Relaxed structures from a DFT study of an adlayer of CN on Si-terminated CoSi2(111)

They can include metastable forms and reference structures, such as a clean host or a free molecule. Learned potentials proposed many of the starting structures, and made any amorphous part.

A slab (CCo36NSi72), relaxed in rev-vdW-DF2 with the first 54 atoms held:
110
Lattice="11.3475 0 0 -5.6737 9.8272 0 0 0 27.5" pbc="T T F"
Si 0 2.184 6
Si 3.783 2.184 6
Si 7.565 2.184 6
Si -1.891 5.46 6
Si 1.891 5.46 6
Si 5.674 5.46 6
Si -3.782 8.735 6
Si 0 8.735 6
Si 3.783 8.735 6
Co 1.891 1.092 6.772
Co 5.674 1.092 6.772
Co 9.456 1.092 6.772
Co 0 4.368 6.772
Co 3.783 4.368 6.772
Co 7.565 4.368 6.772
Co -1.891 7.643 6.772
Co 1.891 7.643 6.772
Co 5.674 7.643 6.772
Si 0 0 7.544
Si 3.783 0 7.544
Si 7.565 0 7.544
Si -1.891 3.276 7.544
Si 1.891 3.276 7.544
Si 5.674 3.276 7.544
Si -3.783 6.552 7.544
Si 0 6.552 7.544
Si 3.783 6.552 7.544
Si 1.891 1.092 9.088
Si 5.674 1.092 9.088
Si 9.456 1.092 9.088
Si 0 4.368 9.088
Si 3.783 4.368 9.088
Si 7.565 4.368 9.088
Si -1.891 7.643 9.088
Si 1.891 7.643 9.088
Si 5.674 7.643 9.088
Co 0 0 9.861
Co 3.783 0 9.861
Co 7.565 0 9.861
Co -1.891 3.276 9.861
Co 1.891 3.276 9.861
Co 5.674 3.276 9.861
Co -3.783 6.552 9.861
Co 0 6.552 9.861
Co 3.783 6.552 9.861
Si 0 2.184 10.633
Si 3.783 2.184 10.633
Si 7.565 2.184 10.633
Si -1.891 5.46 10.633
Si 1.891 5.46 10.633
Si 5.674 5.46 10.633
Si -3.782 8.735 10.633
Si 0 8.735 10.633
Si 3.783 8.735 10.633
Si -1.858 3.263 12.188
Si 1.928 3.262 12.194
Si 5.703 3.26 12.188
Si -3.764 6.529 12.197
Si 0.039 6.53 12.194
Si 3.813 6.528 12.194
Si -5.641 9.809 12.188
Si -1.862 9.823 12.197
Si 1.919 9.805 12.188
Co 0.031 2.168 12.926
Co 7.594 2.168 12.922
Co -1.86 5.448 12.93
Co 1.926 5.44 12.949
Co -3.755 8.72 12.938
Co 0.026 8.715 12.93
Co 3.813 8.718 12.926
Co 3.813 2.187 12.963
Co 5.687 5.433 12.963
Si 1.919 1.084 13.715
Si 5.7 1.081 13.701
Si 9.485 1.076 13.693
Si 0.023 4.352 13.713
Si 7.588 4.351 13.702
Si -1.868 7.631 13.713
Si 1.917 7.633 13.713
Si 5.695 7.625 13.716
Si 3.799 4.359 13.783
Si 7.633 2.146 15.215
Si 0.018 2.166 15.23
Si -1.875 5.445 15.244
Si 0.022 8.73 15.244
Si 3.808 8.731 15.231
Si 3.828 2.197 15.289
Si 5.686 5.415 15.289
Si 1.903 5.454 15.263
Si -3.759 8.723 15.256
Co 1.926 1.083 16.017
Co 5.715 1.088 15.995
Co 9.498 1.069 16.001
Co 7.59 4.336 15.995
Co 0.012 4.364 16.021
Co -1.868 7.631 16.018
Co 1.902 7.637 16.021
Co 5.7 7.619 16.017
Co 3.758 4.383 16.192
Si 1.818 3.223 16.688
Si -1.875 3.254 16.692
Si -3.758 6.529 16.682
Si 0.003 6.551 16.704
Si 3.792 6.643 16.688
Si -5.647 9.813 16.703
Si -1.859 9.818 16.682
Si 1.919 9.826 16.692
Si 5.836 3.183 16.816
C 4.314 4.061 17.884
N 5.13 3.588 18.641

A slab (CCo36NSi72), relaxed in rev-vdW-DF2 with the first 54 atoms held:
110
Lattice="11.3475 0 0 -5.6737 9.8272 0 0 0 27.5" pbc="T T F"
Si 0 2.184 6
Si 3.783 2.184 6
Si 7.565 2.184 6
Si -1.891 5.46 6
Si 1.891 5.46 6
Si 5.674 5.46 6
Si -3.782 8.735 6
Si 0 8.735 6
Si 3.783 8.735 6
Co 1.891 1.092 6.772
Co 5.674 1.092 6.772
Co 9.456 1.092 6.772
Co 0 4.368 6.772
Co 3.783 4.368 6.772
Co 7.565 4.368 6.772
Co -1.891 7.643 6.772
Co 1.891 7.643 6.772
Co 5.674 7.643 6.772
Si 0 0 7.544
Si 3.783 0 7.544
Si 7.565 0 7.544
Si -1.891 3.276 7.544
Si 1.891 3.276 7.544
Si 5.674 3.276 7.544
Si -3.783 6.552 7.544
Si 0 6.552 7.544
Si 3.783 6.552 7.544
Si 1.891 1.092 9.088
Si 5.674 1.092 9.088
Si 9.456 1.092 9.088
Si 0 4.368 9.088
Si 3.783 4.368 9.088
Si 7.565 4.368 9.088
Si -1.891 7.643 9.088
Si 1.891 7.643 9.088
Si 5.674 7.643 9.088
Co 0 0 9.861
Co 3.783 0 9.861
Co 7.565 0 9.861
Co -1.891 3.276 9.861
Co 1.891 3.276 9.861
Co 5.674 3.276 9.861
Co -3.783 6.552 9.861
Co 0 6.552 9.861
Co 3.783 6.552 9.861
Si 0 2.184 10.633
Si 3.783 2.184 10.633
Si 7.565 2.184 10.633
Si -1.891 5.46 10.633
Si 1.891 5.46 10.633
Si 5.674 5.46 10.633
Si -3.782 8.735 10.633
Si 0 8.735 10.633
Si 3.783 8.735 10.633
Si -1.86 3.266 12.194
Si 1.919 3.255 12.189
Si 5.71 3.259 12.188
Si -3.748 6.536 12.188
Si 0.031 6.536 12.189
Si 3.816 6.54 12.191
Si -5.638 9.804 12.198
Si -1.861 9.8 12.197
Si 1.918 9.806 12.197
Co 0.026 2.166 12.937
Co 3.812 2.167 12.924
Co 7.597 2.167 12.937
Co 1.921 5.446 12.922
Co 5.707 5.448 12.928
Co -1.86 5.456 12.947
Co 3.81 8.721 12.938
Co -3.75 8.71 12.959
Co 0.024 8.713 12.951
Si 1.916 1.077 13.706
Si 5.698 1.077 13.709
Si 9.48 1.077 13.723
Si 0.026 4.359 13.707
Si 3.806 4.356 13.69
Si 7.592 4.36 13.713
Si 1.914 7.626 13.728
Si 5.696 7.629 13.731
Si -1.867 7.634 13.759
Si 3.806 2.177 15.231
Si -1.868 5.449 15.242
Si 1.942 5.431 15.22
Si 5.666 5.431 15.225
Si 0.016 2.187 15.255
Si 7.595 2.187 15.253
Si -3.763 8.693 15.281
Si 0.032 8.703 15.27
Si 3.805 8.712 15.256
Co 1.895 1.074 16.004
Co 5.715 1.077 16.01
Co 9.476 1.077 16.03
Co 3.804 4.342 15.998
Co 0.018 4.381 16.01
Co 7.585 4.375 16.016
Co 1.913 7.619 16.044
Co 5.686 7.619 16.047
Co -1.864 7.653 16.096
Si 3.8 0.1 16.642
Si -1.875 3.27 16.691
Si 1.902 3.263 16.686
Si 5.689 3.263 16.692
Si 3.791 6.52 16.705
Si -5.665 9.818 16.698
Si 1.914 9.811 16.699
Si 0.128 6.488 16.802
Si 7.462 6.5 16.816
C -2.427 6.932 17.925
N -1.205 6.981 18.039

A slab (C4Co36N4Si72), relaxed in rev-vdW-DF2 with the first 54 atoms held:
116
Lattice="11.3475 0 0 -5.6737 9.8272 0 0 0 27.5" pbc="T T F"
Si 0 2.184 6
Si 3.783 2.184 6
Si 7.565 2.184 6
Si -1.891 5.46 6
Si 1.891 5.46 6
Si 5.674 5.46 6
Si -3.782 8.735 6
Si 0 8.735 6
Si 3.783 8.735 6
Co 1.891 1.092 6.772
Co 5.674 1.092 6.772
Co 9.456 1.092 6.772
Co 0 4.368 6.772
Co 3.783 4.368 6.772
Co 7.565 4.368 6.772
Co -1.891 7.643 6.772
Co 1.891 7.643 6.772
Co 5.674 7.643 6.772
Si 0 0 7.544
Si 3.783 0 7.544
Si 7.565 0 7.544
Si -1.891 3.276 7.544
Si 1.891 3.276 7.544
Si 5.674 3.276 7.544
Si -3.783 6.552 7.544
Si 0 6.552 7.544
Si 3.783 6.552 7.544
Si 1.891 1.092 9.088
Si 5.674 1.092 9.088
Si 9.456 1.092 9.088
Si 0 4.368 9.088
Si 3.783 4.368 9.088
Si 7.565 4.368 9.088
Si -1.891 7.643 9.088
Si 1.891 7.643 9.088
Si 5.674 7.643 9.088
Co 0 0 9.861
Co 3.783 0 9.861
Co 7.565 0 9.861
Co -1.891 3.276 9.861
Co 1.891 3.276 9.861
Co 5.674 3.276 9.861
Co -3.783 6.552 9.861
Co 0 6.552 9.861
Co 3.783 6.552 9.861
Si 0 2.184 10.633
Si 3.783 2.184 10.633
Si 7.565 2.184 10.633
Si -1.891 5.46 10.633
Si 1.891 5.46 10.633
Si 5.674 5.46 10.633
Si -3.782 8.735 10.633
Si 0 8.735 10.633
Si 3.783 8.735 10.633
Si 9.455 3.247 12.186
Si 1.91 3.275 12.189
Si 5.666 3.267 12.194
Si 3.786 6.54 12.178
Si -3.779 6.564 12.183
Si 0.004 6.555 12.181
Si -5.664 9.813 12.184
Si -1.868 9.815 12.192
Si 1.912 9.808 12.191
Co 0.021 2.169 12.92
Co 7.552 2.161 12.947
Co -1.891 5.441 12.896
Co 1.893 5.473 12.937
Co 5.678 5.471 12.935
Co 3.782 2.161 12.965
Co 0.03 8.734 12.972
Co 3.805 8.705 12.951
Co -3.772 8.75 12.959
Si 9.463 1.077 13.684
Si -0.002 4.362 13.679
Si 3.782 4.367 13.699
Si 7.554 4.358 13.694
Si -1.878 7.631 13.683
Si 1.89 1.093 13.772
Si 5.667 1.079 13.773
Si 1.912 7.641 13.756
Si 5.7 7.64 13.751
Si -0.014 2.204 15.213
Si -1.93 5.424 15.165
Si 1.816 5.475 15.221
Si 5.657 5.482 15.23
Si 3.828 8.679 15.24
Si 3.755 2.159 15.277
Si 7.54 2.16 15.25
Si -3.743 8.748 15.261
Si 0.065 8.691 15.274
Co 9.458 1.089 15.969
Co -0.05 4.359 15.988
Co 3.744 4.359 15.987
Co 7.534 4.35 16.008
Co -1.865 7.617 15.965
Co 1.839 1.129 16.195
Co 5.618 1.088 16.164
Co 1.957 7.655 16.164
Co 5.755 7.668 16.172
Si 11.264 0.059 16.629
Si 9.423 3.275 16.675
Si 1.846 3.388 16.668
Si 5.64 3.362 16.652
Si -3.671 6.496 16.66
Si 7.701 0.015 16.759
Si -0.164 6.44 16.818
Si 3.755 6.426 16.771
Si -1.852 9.689 16.764
C 1.401 7.286 17.834
C 2.391 0.766 17.881
C 6.206 0.829 17.854
C 5.222 7.317 17.866
N 3.182 0.231 18.622
N 7.065 0.419 18.6
N 0.607 6.812 18.612
N 4.419 6.797 18.607

A slab (C4Co36N4Si72), relaxed in rev-vdW-DF2 with the first 54 atoms held:
116
Lattice="11.3475 0 0 -5.6737 9.8272 0 0 0 27.5" pbc="T T F"
Si 0 2.184 6
Si 3.783 2.184 6
Si 7.565 2.184 6
Si -1.891 5.46 6
Si 1.891 5.46 6
Si 5.674 5.46 6
Si -3.782 8.735 6
Si 0 8.735 6
Si 3.783 8.735 6
Co 1.891 1.092 6.772
Co 5.674 1.092 6.772
Co 9.456 1.092 6.772
Co 0 4.368 6.772
Co 3.783 4.368 6.772
Co 7.565 4.368 6.772
Co -1.891 7.643 6.772
Co 1.891 7.643 6.772
Co 5.674 7.643 6.772
Si 0 0 7.544
Si 3.783 0 7.544
Si 7.565 0 7.544
Si -1.891 3.276 7.544
Si 1.891 3.276 7.544
Si 5.674 3.276 7.544
Si -3.783 6.552 7.544
Si 0 6.552 7.544
Si 3.783 6.552 7.544
Si 1.891 1.092 9.088
Si 5.674 1.092 9.088
Si 9.456 1.092 9.088
Si 0 4.368 9.088
Si 3.783 4.368 9.088
Si 7.565 4.368 9.088
Si -1.891 7.643 9.088
Si 1.891 7.643 9.088
Si 5.674 7.643 9.088
Co 0 0 9.861
Co 3.783 0 9.861
Co 7.565 0 9.861
Co -1.891 3.276 9.861
Co 1.891 3.276 9.861
Co 5.674 3.276 9.861
Co -3.783 6.552 9.861
Co 0 6.552 9.861
Co 3.783 6.552 9.861
Si 0 2.184 10.633
Si 3.783 2.184 10.633
Si 7.565 2.184 10.633
Si -1.891 5.46 10.633
Si 1.891 5.46 10.633
Si 5.674 5.46 10.633
Si -3.782 8.735 10.633
Si 0 8.735 10.633
Si 3.783 8.735 10.633
Si 0.022 0.011 12.187
Si 3.8 0.01 12.19
Si 1.906 3.258 12.195
Si 5.66 3.269 12.188
Si 9.457 3.252 12.187
Si 0.03 6.538 12.19
Si 3.784 6.534 12.182
Si -3.763 6.555 12.191
Si 1.902 9.82 12.174
Co 7.545 2.164 12.937
Co -1.86 5.438 12.925
Co 5.676 5.46 12.925
Co 0.02 8.735 12.921
Co 3.799 8.725 12.896
Co -3.761 8.754 12.949
Co 0.01 2.189 12.965
Co 3.784 2.179 13.003
Co 1.915 5.431 12.966
Si 9.45 1.082 13.686
Si 7.574 4.36 13.666
Si -1.874 7.632 13.683
Si 1.911 7.635 13.695
Si 5.686 7.654 13.694
Si 1.889 1.105 13.782
Si 5.659 1.074 13.757
Si 0.017 4.363 13.763
Si 3.806 4.358 13.775
Si 7.489 2.158 15.219
Si -1.875 5.425 15.234
Si 5.699 5.511 15.212
Si 0.039 8.713 15.199
Si 3.785 8.743 15.17
Si -0.078 2.191 15.264
Si 3.791 2.173 15.318
Si 1.925 5.442 15.268
Si -3.764 8.759 15.251
Co 7.576 4.375 15.942
Co 9.401 1.1 15.986
Co -1.879 7.609 15.969
Co 1.916 7.621 16.012
Co 5.694 7.673 16.009
Co 5.639 1.014 16.174
Co 1.824 1.13 16.174
Co 0.027 4.395 16.159
Co 3.876 4.401 16.172
Si -3.771 6.545 16.649
Si 1.859 3.284 16.721
Si 0.005 6.641 16.657
Si 3.821 6.666 16.685
Si 1.958 9.76 16.672
Si 5.55 9.804 16.674
Si 9.28 3.198 16.794
Si 5.798 3.389 16.772
Si -1.857 9.66 16.781
C -0.558 4.081 17.837
C 2.324 0.704 17.857
C 5.752 1.668 17.851
C 3.282 4.145 17.859
N 3.114 0.163 18.596
N 5.851 2.613 18.599
N -1.357 3.601 18.606
N 2.438 3.684 18.592

A slab (C4Co36N4Si72), relaxed in rev-vdW-DF2 with the first 54 atoms held:
116
Lattice="11.3475 0 0 -5.6737 9.8272 0 0 0 27.5" pbc="T T F"
Si 0 2.184 6
Si 3.783 2.184 6
Si 7.565 2.184 6
Si -1.891 5.46 6
Si 1.891 5.46 6
Si 5.674 5.46 6
Si -3.782 8.735 6
Si 0 8.735 6
Si 3.783 8.735 6
Co 1.891 1.092 6.772
Co 5.674 1.092 6.772
Co 9.456 1.092 6.772
Co 0 4.368 6.772
Co 3.783 4.368 6.772
Co 7.565 4.368 6.772
Co -1.891 7.643 6.772
Co 1.891 7.643 6.772
Co 5.674 7.643 6.772
Si 0 0 7.544
Si 3.783 0 7.544
Si 7.565 0 7.544
Si -1.891 3.276 7.544
Si 1.891 3.276 7.544
Si 5.674 3.276 7.544
Si -3.783 6.552 7.544
Si 0 6.552 7.544
Si 3.783 6.552 7.544
Si 1.891 1.092 9.088
Si 5.674 1.092 9.088
Si 9.456 1.092 9.088
Si 0 4.368 9.088
Si 3.783 4.368 9.088
Si 7.565 4.368 9.088
Si -1.891 7.643 9.088
Si 1.891 7.643 9.088
Si 5.674 7.643 9.088
Co 0 0 9.861
Co 3.783 0 9.861
Co 7.565 0 9.861
Co -1.891 3.276 9.861
Co 1.891 3.276 9.861
Co 5.674 3.276 9.861
Co -3.783 6.552 9.861
Co 0 6.552 9.861
Co 3.783 6.552 9.861
Si 0 2.184 10.633
Si 3.783 2.184 10.633
Si 7.565 2.184 10.633
Si -1.891 5.46 10.633
Si 1.891 5.46 10.633
Si 5.674 5.46 10.633
Si -3.782 8.735 10.633
Si 0 8.735 10.633
Si 3.783 8.735 10.633
Si 0.016 0.002 12.181
Si 3.788 0.008 12.189
Si 1.902 3.267 12.183
Si 5.678 3.284 12.188
Si 9.448 3.267 12.184
Si -3.764 6.534 12.188
Si 3.783 6.527 12.183
Si 0.016 6.552 12.192
Si 1.914 9.807 12.181
Co 0.003 2.199 12.929
Co 7.554 2.161 12.936
Co -1.867 5.445 12.948
Co -3.77 8.72 12.927
Co 3.813 8.708 12.932
Co 0.007 8.751 12.941
Co 3.791 2.198 12.961
Co 1.903 5.434 12.954
Co 5.679 5.469 12.955
Si 1.885 1.091 13.693
Si 9.458 1.079 13.677
Si 7.569 4.354 13.701
Si -1.874 7.637 13.719
Si 1.898 7.636 13.687
Si 5.697 7.641 13.748
Si 5.657 1.092 13.752
Si 0.011 4.361 13.755
Si 3.797 4.376 13.766
Si 7.519 2.108 15.223
Si -0.078 2.191 15.215
Si -1.863 5.416 15.247
Si -3.782 8.734 15.218
Si 3.832 8.696 15.219
Si 0.023 8.771 15.245
Si 3.743 2.207 15.26
Si 1.87 5.428 15.251
Si 5.673 5.502 15.26
Co 1.857 1.094 15.986
Co 9.419 1.056 15.969
Co 7.566 4.348 15.991
Co -1.877 7.639 16.029
Co 1.898 7.639 15.969
Co 5.589 1.116 16.173
Co 0.029 4.364 16.167
Co 3.814 4.418 16.171
Co 5.742 7.667 16.178
Si 5.741 3.324 16.611
Si -0.021 0.099 16.657
Si -3.68 6.496 16.663
Si 0.021 6.636 16.651
Si -2.003 9.789 16.67
Si 1.838 3.162 16.77
Si 9.298 3.158 16.795
Si 3.672 6.598 16.777
Si 2.027 9.721 16.82
C -0.546 4.048 17.849
C 6.15 0.769 17.856
C 3.28 4.068 17.862
C 5.187 7.383 17.877
N 6.972 0.3 18.61
N -1.351 3.573 18.615
N 2.499 3.552 18.627
N 4.338 6.96 18.628

A slab (C4Co36N4Si72), relaxed in rev-vdW-DF2 with the first 54 atoms held:
116
Lattice="11.3475 0 0 -5.6737 9.8272 0 0 0 27.5" pbc="T T F"
Si 0 2.184 6
Si 3.783 2.184 6
Si 7.565 2.184 6
Si -1.891 5.46 6
Si 1.891 5.46 6
Si 5.674 5.46 6
Si -3.782 8.735 6
Si 0 8.735 6
Si 3.783 8.735 6
Co 1.891 1.092 6.772
Co 5.674 1.092 6.772
Co 9.456 1.092 6.772
Co 0 4.368 6.772
Co 3.783 4.368 6.772
Co 7.565 4.368 6.772
Co -1.891 7.643 6.772
Co 1.891 7.643 6.772
Co 5.674 7.643 6.772
Si 0 0 7.544
Si 3.783 0 7.544
Si 7.565 0 7.544
Si -1.891 3.276 7.544
Si 1.891 3.276 7.544
Si 5.674 3.276 7.544
Si -3.783 6.552 7.544
Si 0 6.552 7.544
Si 3.783 6.552 7.544
Si 1.891 1.092 9.088
Si 5.674 1.092 9.088
Si 9.456 1.092 9.088
Si 0 4.368 9.088
Si 3.783 4.368 9.088
Si 7.565 4.368 9.088
Si -1.891 7.643 9.088
Si 1.891 7.643 9.088
Si 5.674 7.643 9.088
Co 0 0 9.861
Co 3.783 0 9.861
Co 7.565 0 9.861
Co -1.891 3.276 9.861
Co 1.891 3.276 9.861
Co 5.674 3.276 9.861
Co -3.783 6.552 9.861
Co 0 6.552 9.861
Co 3.783 6.552 9.861
Si 0 2.184 10.633
Si 3.783 2.184 10.633
Si 7.565 2.184 10.633
Si -1.891 5.46 10.633
Si 1.891 5.46 10.633
Si 5.674 5.46 10.633
Si -3.782 8.735 10.633
Si 0 8.735 10.633
Si 3.783 8.735 10.633
Si 0.001 0 12.189
Si -1.875 3.27 12.173
Si 1.911 3.285 12.187
Si 5.685 3.284 12.183
Si 0.012 6.533 12.185
Si 3.773 6.534 12.195
Si 7.557 6.534 12.19
Si -1.878 9.822 12.191
Si 1.91 9.799 12.186
Co 0.015 2.199 12.936
Co 3.802 2.196 12.941
Co 7.58 2.172 12.893
Co -1.883 5.443 12.92
Co -3.785 8.723 12.921
Co 0.02 8.708 12.938
Co 1.884 5.453 12.996
Co 5.659 5.459 12.979
Co 3.8 8.712 12.964
Si 1.903 1.093 13.682
Si 5.692 1.079 13.678
Si 9.473 1.087 13.697
Si 7.56 4.352 13.688
Si -1.889 7.632 13.686
Si -0.012 4.368 13.754
Si 3.771 4.369 13.775
Si 1.902 7.635 13.77
Si 5.684 7.634 13.768
Si 0.015 2.218 15.226
Si 3.851 2.188 15.234
Si 7.596 2.159 15.155
Si -1.945 5.434 15.195
Si -3.773 8.745 15.219
Si 0.003 8.718 15.238
Si 1.806 5.438 15.298
Si 5.643 5.436 15.291
Si 3.8 8.725 15.269
Co 1.927 1.091 15.969
Co 5.705 1.072 15.976
Co 9.492 1.084 16.01
Co 7.528 4.343 15.996
Co -1.916 7.646 15.979
Co -0.093 4.401 16.175
Co 3.706 4.381 16.169
Co 1.91 7.668 16.159
Co 5.737 7.676 16.167
Si 3.804 0.008 16.652
Si 0.046 0.11 16.662
Si 7.585 0.107 16.671
Si 9.338 3.219 16.671
Si -3.704 6.495 16.657
Si 3.743 6.543 16.719
Si 1.908 3.147 16.767
Si 5.81 3.152 16.818
Si -0.171 6.579 16.777
C 4.241 3.983 17.839
C 0.424 4.002 17.855
C 1.332 7.402 17.852
C 5.177 7.378 17.866
N 1.22 3.475 18.598
N 5.033 3.496 18.611
N 4.328 6.915 18.593
N 0.497 6.977 18.616

A slab (C6Co36N6Si72), relaxed in rev-vdW-DF2 with the first 54 atoms held:
120
Lattice="11.3475 0 0 -5.6737 9.8272 0 0 0 27.5" pbc="T T F"
Si 0 2.184 6
Si 3.783 2.184 6
Si 7.565 2.184 6
Si -1.891 5.46 6
Si 1.891 5.46 6
Si 5.674 5.46 6
Si -3.782 8.735 6
Si 0 8.735 6
Si 3.783 8.735 6
Co 1.891 1.092 6.772
Co 5.674 1.092 6.772
Co 9.456 1.092 6.772
Co 0 4.368 6.772
Co 3.783 4.368 6.772
Co 7.565 4.368 6.772
Co -1.891 7.643 6.772
Co 1.891 7.643 6.772
Co 5.674 7.643 6.772
Si 0 0 7.544
Si 3.783 0 7.544
Si 7.565 0 7.544
Si -1.891 3.276 7.544
Si 1.891 3.276 7.544
Si 5.674 3.276 7.544
Si -3.783 6.552 7.544
Si 0 6.552 7.544
Si 3.783 6.552 7.544
Si 1.891 1.092 9.088
Si 5.674 1.092 9.088
Si 9.456 1.092 9.088
Si 0 4.368 9.088
Si 3.783 4.368 9.088
Si 7.565 4.368 9.088
Si -1.891 7.643 9.088
Si 1.891 7.643 9.088
Si 5.674 7.643 9.088
Co 0 0 9.861
Co 3.783 0 9.861
Co 7.565 0 9.861
Co -1.891 3.276 9.861
Co 1.891 3.276 9.861
Co 5.674 3.276 9.861
Co -3.783 6.552 9.861
Co 0 6.552 9.861
Co 3.783 6.552 9.861
Si 0 2.184 10.633
Si 3.783 2.184 10.633
Si 7.565 2.184 10.633
Si -1.891 5.46 10.633
Si 1.891 5.46 10.633
Si 5.674 5.46 10.633
Si -3.782 8.735 10.633
Si 0 8.735 10.633
Si 3.783 8.735 10.633
Si 0.011 0 12.184
Si 3.779 0.012 12.177
Si 1.869 3.264 12.18
Si 5.67 3.288 12.178
Si 9.436 3.279 12.186
Si 7.564 6.539 12.178
Si -0.001 6.562 12.182
Si 3.764 6.559 12.179
Si 1.9 9.816 12.18
Co 3.78 2.204 12.94
Co 7.546 2.164 12.943
Co 1.885 5.439 12.937
Co 5.654 5.479 12.939
Co -3.767 8.71 12.94
Co -0.006 8.758 12.949
Co -0.031 2.186 12.964
Co -1.883 5.469 12.961
Co 3.804 8.741 12.961
Si 1.881 1.086 13.664
Si 5.647 1.103 13.745
Si 3.775 4.377 13.734
Si 7.554 4.367 13.672
Si 1.892 7.639 13.673
Si 5.685 7.65 13.744
Si 9.43 1.089 13.752
Si -0.011 4.364 13.751
Si -1.874 7.644 13.752
Si 7.499 2.144 15.227
Si -0.096 2.172 15.247
Si 3.735 2.226 15.223
Si 1.865 5.415 15.217
Si -1.908 5.465 15.249
Si 5.604 5.494 15.218
Si -3.752 8.688 15.222
Si 3.841 8.733 15.247
Si 0.012 8.777 15.234
Co 1.856 1.091 15.934
Co 7.516 4.377 15.942
Co 1.907 7.644 15.948
Co 3.776 4.401 16.149
Co 5.583 1.135 16.177
Co 9.367 1.111 16.157
Co -0.002 4.381 16.158
Co -1.828 7.672 16.18
Co 5.732 7.667 16.153
Si 3.665 0.066 16.61
Si 5.718 3.349 16.611
Si 0.107 6.606 16.608
Si 0.123 0.016 16.746
Si 1.807 3.154 16.736
Si 9.265 3.298 16.744
Si 3.66 6.573 16.747
Si 7.525 6.431 16.756
Si 1.908 9.705 16.754
C 9.955 0.796 17.829
C 3.242 4.036 17.838
C -0.607 4.117 17.844
C 5.188 7.313 17.832
C 6.129 0.759 17.862
C -2.378 7.311 17.868
N 6.933 0.23 18.595
N 10.813 0.388 18.577
N 2.451 3.52 18.593
N -1.462 3.706 18.593
N -3.186 6.793 18.605
N 4.356 6.87 18.59

A slab (C6Co36N6Si72), relaxed in rev-vdW-DF2 with the first 54 atoms held:
120
Lattice="11.3475 0 0 -5.6737 9.8272 0 0 0 27.5" pbc="T T F"
Si 0 2.184 6
Si 3.783 2.184 6
Si 7.565 2.184 6
Si -1.891 5.46 6
Si 1.891 5.46 6
Si 5.674 5.46 6
Si -3.782 8.735 6
Si 0 8.735 6
Si 3.783 8.735 6
Co 1.891 1.092 6.772
Co 5.674 1.092 6.772
Co 9.456 1.092 6.772
Co 0 4.368 6.772
Co 3.783 4.368 6.772
Co 7.565 4.368 6.772
Co -1.891 7.643 6.772
Co 1.891 7.643 6.772
Co 5.674 7.643 6.772
Si 0 0 7.544
Si 3.783 0 7.544
Si 7.565 0 7.544
Si -1.891 3.276 7.544
Si 1.891 3.276 7.544
Si 5.674 3.276 7.544
Si -3.783 6.552 7.544
Si 0 6.552 7.544
Si 3.783 6.552 7.544
Si 1.891 1.092 9.088
Si 5.674 1.092 9.088
Si 9.456 1.092 9.088
Si 0 4.368 9.088
Si 3.783 4.368 9.088
Si 7.565 4.368 9.088
Si -1.891 7.643 9.088
Si 1.891 7.643 9.088
Si 5.674 7.643 9.088
Co 0 0 9.861
Co 3.783 0 9.861
Co 7.565 0 9.861
Co -1.891 3.276 9.861
Co 1.891 3.276 9.861
Co 5.674 3.276 9.861
Co -3.783 6.552 9.861
Co 0 6.552 9.861
Co 3.783 6.552 9.861
Si 0 2.184 10.633
Si 3.783 2.184 10.633
Si 7.565 2.184 10.633
Si -1.891 5.46 10.633
Si 1.891 5.46 10.633
Si 5.674 5.46 10.633
Si -3.782 8.735 10.633
Si 0 8.735 10.633
Si 3.783 8.735 10.633
Si 3.791 0.022 12.177
Si 7.57 0.012 12.182
Si 11.323 0.002 12.177
Si 1.867 3.284 12.19
Si 5.674 3.265 12.183
Si 9.439 3.281 12.183
Si 3.782 6.531 12.189
Si 7.569 6.534 12.177
Si 0.01 6.568 12.19
Co 3.771 2.207 12.949
Co 5.686 5.432 12.948
Co -1.874 5.459 12.948
Co -3.784 8.736 12.875
Co 3.766 8.717 12.947
Co 0.013 8.766 12.949
Co -0.035 2.185 12.951
Co 7.561 2.186 12.984
Co 1.886 5.461 12.979
Si 1.873 1.088 13.671
Si 5.658 1.123 13.747
Si 9.431 1.07 13.747
Si 7.589 4.366 13.748
Si 5.682 7.635 13.669
Si -1.893 7.662 13.671
Si 0.002 4.364 13.758
Si 3.778 4.382 13.758
Si 1.875 7.642 13.757
Si -3.797 8.744 15.137
Si -0.078 2.147 15.227
Si 3.692 2.199 15.229
Si 5.727 5.436 15.226
Si -1.866 5.527 15.229
Si 3.8 8.678 15.228
Si -0.024 8.819 15.226
Si 7.548 2.192 15.278
Si 1.875 5.468 15.288
Co 1.825 1.078 15.968
Co 5.702 7.62 15.966
Co -1.9 7.705 15.968
Co 9.414 0.995 16.142
Co 5.577 1.174 16.143
Co 0.005 4.328 16.138
Co 3.797 4.422 16.139
Co 7.651 4.407 16.144
Co 1.822 7.657 16.138
Si 1.81 3.138 16.745
Si -1.867 3.296 16.706
Si 5.626 3.314 16.705
Si 3.926 6.578 16.744
Si -3.755 6.675 16.66
Si -0.109 6.688 16.744
Si -5.612 9.74 16.658
Si -2.029 9.813 16.66
Si 1.862 9.795 16.705
C 6.067 0.765 17.835
C 9.524 1.625 17.833
C 3.264 4.028 17.813
C 7.05 4.185 17.835
C -0.072 4.984 17.814
C 2.43 7.398 17.813
N 6.888 0.252 18.56
N 9.56 2.59 18.562
N 2.5 3.48 18.573
N 6.197 3.732 18.562
N -0.159 5.919 18.574
N 3.285 7.008 18.573
